Relaxed structures: P-43m Cu3VSe4(110) on Fd-3m Si(100)

2 cells of Cu3VSe4(110) on 6 of Si(100), with [1-10] along [011]; the film is strained by +3.9% and −2.1% in the plane and −0.1% along its normal. The learned potential PET-MAD placed the film on the substrate, for up to three pairs of terminations. DFT then relaxed up to 6 Å on each side of the interface, with the rest of the substrate held and the rest of the film rigid, and the same atoms of each slab alone.

The interface (36 Cu, 12 H, 48 Se, 102 Si and 12 V atoms), relaxed in r2SCAN+rVV10:
210
Lattice="7.6806 0 0 0 11.5209 0 0 0 61.44" pbc="T T F"
H 1.923 1.66 6.952
H 5.763 1.66 6.952
H 1.923 5.5 6.952
H 5.763 5.5 6.952
H 1.923 9.34 6.952
H 5.763 9.34 6.952
H 1.915 3.691 8.102
H 5.755 3.691 8.102
H 1.915 7.531 8.102
H 5.755 7.531 8.102
H 1.915 11.371 8.102
H 5.755 11.371 8.102
Si 1.92 2.223 8.326
Si 5.76 2.223 8.326
Si 1.92 6.063 8.326
Si 5.76 6.063 8.326
Si 1.92 9.904 8.326
Si 5.76 9.904 8.326
Si 3.839 1.896 9.617
Si 7.679 1.896 9.617
Si 3.839 5.736 9.617
Si 7.679 5.736 9.617
Si 3.839 9.576 9.617
Si 7.679 9.576 9.617
Si 0 3.818 10.974
Si 3.841 3.818 10.974
Si 0 7.658 10.974
Si 3.841 7.658 10.974
Si 0 11.498 10.974
Si 3.841 11.498 10.974
Si 1.92 0.002 12.33
Si 5.76 0.002 12.33
Si 1.92 3.842 12.33
Si 5.76 3.842 12.33
Si 1.92 7.683 12.33
Si 5.76 7.683 12.33
Si 1.92 1.92 13.684
Si 5.76 1.92 13.684
Si 1.92 5.76 13.684
Si 5.76 5.76 13.684
Si 1.92 9.601 13.684
Si 5.76 9.601 13.684
Si 0 1.92 15.042
Si 3.84 1.92 15.042
Si 0 5.76 15.042
Si 3.84 5.76 15.042
Si 0 9.601 15.042
Si 3.84 9.601 15.042
Si 0 0 16.4
Si 3.84 0 16.4
Si 0 3.84 16.4
Si 3.84 3.84 16.4
Si 0 7.681 16.4
Si 3.84 7.681 16.4
Si 1.92 0 17.758
Si 5.76 0 17.758
Si 1.92 3.84 17.758
Si 5.76 3.84 17.758
Si 1.92 7.681 17.758
Si 5.76 7.681 17.758
Si 1.92 1.92 19.115
Si 5.76 1.92 19.115
Si 1.92 5.76 19.115
Si 5.76 5.76 19.115
Si 1.92 9.601 19.115
Si 5.76 9.601 19.115
Si 0 1.92 20.473
Si 3.84 1.92 20.473
Si 0 5.76 20.473
Si 3.84 5.76 20.473
Si 0 9.601 20.473
Si 3.84 9.601 20.473
Si 0 0 21.831
Si 3.84 0 21.831
Si 0 3.84 21.831
Si 3.84 3.84 21.831
Si 0 7.681 21.831
Si 3.84 7.681 21.831
Si 1.92 0 23.189
Si 5.76 0 23.189
Si 1.92 3.84 23.189
Si 5.76 3.84 23.189
Si 1.92 7.681 23.189
Si 5.76 7.681 23.189
Si 1.92 1.92 24.546
Si 5.76 1.92 24.546
Si 1.92 5.76 24.546
Si 5.76 5.76 24.546
Si 1.92 9.601 24.546
Si 5.76 9.601 24.546
Si 7.666 1.925 25.817
Si 0.01 5.772 25.843
Si 7.677 9.58 25.873
Si 3.853 1.916 25.971
Si 3.842 5.774 25.975
Si 3.847 9.58 25.996
Si 7.608 0.033 27.126
Si 7.654 3.83 27.116
Si 0.012 7.651 27.212
Si 3.838 0 27.386
Si 3.832 3.845 27.357
Si 3.937 7.661 27.447
Si 1.765 0.072 28.56
Si 1.786 3.816 28.567
Si 5.852 3.96 28.595
Si 1.886 7.633 28.652
Si 5.847 11.457 28.672
Si 5.964 7.599 28.792
Si 6.387 1.961 29.711
Si 1.237 9.636 29.708
Si 1.05 1.961 29.841
Si 1.19 5.69 29.822
Si 6.535 9.6 29.985
Si 6.477 5.697 30.217
Cu 5.428 3.705 31.051
Se 3.112 5.191 31.189
Se 3.026 10.375 31.228
Cu 5.051 9.235 31.58
Se 1.238 2.167 32.341
Se 4.974 2.151 32.815
Cu 2.988 0.606 32.915
V 3.077 3.544 32.91
Se 1.072 7.824 33.098
Cu 2.95 6.372 33.237
V 2.953 9.118 33.208
Se 4.889 7.77 33.321
Cu 4.969 3.361 34.911
Se 3.015 4.734 34.941
Se 2.917 10.736 34.924
Cu 1.069 3.436 34.983
Se 6.846 4.833 35.021
Cu 1.023 9.247 35.011
Se 6.8 10.644 35.043
Cu 4.835 9.339 35.103
Cu 6.818 0.578 36.928
Se 1.031 2.066 36.929
Se 4.93 2.061 36.928
V 6.823 3.46 36.929
Cu 6.818 6.339 36.928
Se 1.031 7.826 36.929
Se 4.93 7.821 36.928
V 6.823 9.221 36.929
Se 6.827 4.852 38.824
Se 6.827 10.612 38.824
Cu 1.066 3.439 38.888
Cu 4.909 3.437 38.887
Cu 1.066 9.2 38.888
Cu 4.909 9.197 38.887
Se 2.988 4.849 38.952
Se 2.988 10.61 38.952
Cu 2.978 0.578 40.848
Se 1.09 2.061 40.848
Se 4.871 2.066 40.849
V 2.983 3.46 40.849
Cu 2.978 6.339 40.848
Se 1.09 7.821 40.848
Se 4.871 7.826 40.849
V 2.983 9.221 40.849
Se 2.987 4.852 42.744
Se 2.987 10.612 42.744
Cu 1.069 3.437 42.807
Cu 4.906 3.439 42.809
Cu 1.069 9.197 42.807
Cu 4.906 9.2 42.809
Se 6.829 4.849 42.872
Se 6.829 10.61 42.872
Cu 6.818 0.578 44.768
Se 1.031 2.066 44.769
Se 4.93 2.061 44.768
V 6.823 3.46 44.769
Cu 6.818 6.339 44.768
Se 1.031 7.826 44.769
Se 4.93 7.821 44.768
V 6.823 9.221 44.769
Cu 1.066 3.439 46.729
Cu 4.909 3.437 46.728
Se 6.827 4.852 46.664
Cu 1.066 9.2 46.729
Cu 4.909 9.197 46.728
Se 6.827 10.612 46.664
Se 2.988 4.849 46.792
Se 2.988 10.61 46.792
Cu 2.978 0.578 48.688
Se 1.09 2.061 48.688
Se 4.871 2.066 48.689
V 2.983 3.46 48.689
Cu 2.978 6.339 48.688
Se 1.09 7.821 48.688
Se 4.871 7.826 48.689
V 2.983 9.221 48.689
Cu 1.049 3.458 50.633
Se 2.982 4.85 50.579
Cu 1.049 9.218 50.633
Se 2.982 10.61 50.579
Cu 4.886 3.397 50.673
Se 6.789 4.843 50.73
Cu 4.886 9.157 50.673
Se 6.789 10.604 50.73
Se 1.091 2.026 52.55
Se 1.091 7.787 52.55
Cu 6.828 0.57 52.639
V 6.805 3.443 52.617
Cu 6.828 6.33 52.639
V 6.805 9.204 52.617
Se 4.961 2.102 52.678
Se 4.961 7.863 52.678
Cu 1.158 3.742 54.075
Cu 1.158 9.503 54.075
Se 6.88 4.834 54.523
Se 6.88 10.594 54.523

The strained slab of P-43m Cu3VSe4(110) alone (36 Cu, 48 Se and 12 V atoms), relaxed in r2SCAN+rVV10:
96
Lattice="7.6806 0 0 0 11.5209 0 0 0 38.4" pbc="T T F"
Se 3.098 4.827 7.504
Se 3.093 10.586 7.503
Cu 4.991 3.604 7.848
Cu 4.987 9.366 7.845
Se 1.185 2.081 9.324
Se 1.185 7.84 9.326
Cu 3.043 0.548 9.398
V 3.032 3.436 9.408
Cu 3.044 6.309 9.398
V 3.031 9.196 9.408
Se 4.988 2.007 9.487
Se 4.988 7.77 9.485
Cu 1.104 3.368 11.329
Se 3 4.827 11.308
Cu 1.104 9.128 11.329
Se 3 10.587 11.308
Cu 4.928 3.441 11.392
Se 6.877 4.818 11.428
Cu 4.928 9.202 11.392
Se 6.877 10.578 11.428
Cu 6.871 0.549 13.318
Se 1.084 2.037 13.319
Se 4.983 2.032 13.318
V 6.876 3.431 13.319
Cu 6.871 6.31 13.318
Se 1.084 7.797 13.319
Se 4.983 7.793 13.318
V 6.876 9.192 13.319
Se 6.88 4.823 15.215
Se 6.88 10.584 15.215
Cu 1.119 3.41 15.279
Cu 4.962 3.408 15.278
Se 3.041 4.82 15.342
Cu 1.119 9.171 15.279
Cu 4.962 9.168 15.278
Se 3.041 10.581 15.342
Cu 3.031 0.549 17.238
Se 1.142 2.032 17.238
Se 4.924 2.037 17.239
V 3.036 3.431 17.239
Cu 3.031 6.31 17.238
Se 1.142 7.793 17.238
Se 4.924 7.797 17.239
V 3.036 9.192 17.239
Se 3.039 4.823 19.135
Se 3.039 10.584 19.135
Cu 1.121 3.408 19.198
Cu 4.959 3.41 19.199
Cu 1.121 9.168 19.198
Cu 4.959 9.171 19.199
Se 6.881 4.82 19.263
Se 6.881 10.581 19.263
Cu 6.871 0.549 21.159
Se 1.084 2.037 21.16
Se 4.983 2.032 21.158
V 6.876 3.431 21.16
Cu 6.871 6.31 21.159
Se 1.084 7.797 21.16
Se 4.983 7.793 21.158
V 6.876 9.192 21.16
Cu 1.119 3.41 23.119
Cu 4.962 3.408 23.118
Se 6.88 4.823 23.055
Cu 1.119 9.171 23.119
Cu 4.962 9.168 23.118
Se 6.88 10.584 23.055
Se 3.041 4.82 23.183
Se 3.041 10.581 23.183
Cu 3.031 0.549 25.079
Se 1.142 2.032 25.078
Se 4.924 2.037 25.08
V 3.036 3.431 25.08
Cu 3.031 6.31 25.079
Se 1.142 7.793 25.078
Se 4.924 7.797 25.08
V 3.036 9.192 25.08
Cu 1.102 3.429 27.023
Se 3.034 4.821 26.97
Cu 1.102 9.189 27.023
Se 3.034 10.581 26.97
Cu 4.939 3.368 27.064
Se 6.842 4.814 27.121
Cu 4.939 9.128 27.064
Se 6.842 10.575 27.121
Se 1.144 1.998 28.941
Se 1.144 7.758 28.941
Cu 6.88 0.541 29.029
V 6.858 3.414 29.008
Cu 6.88 6.301 29.029
V 6.858 9.175 29.008
Se 5.013 2.074 29.069
Se 5.013 7.834 29.069
Cu 1.211 3.713 30.465
Cu 1.211 9.474 30.465
Se 6.933 4.805 30.914
Se 6.933 10.565 30.914
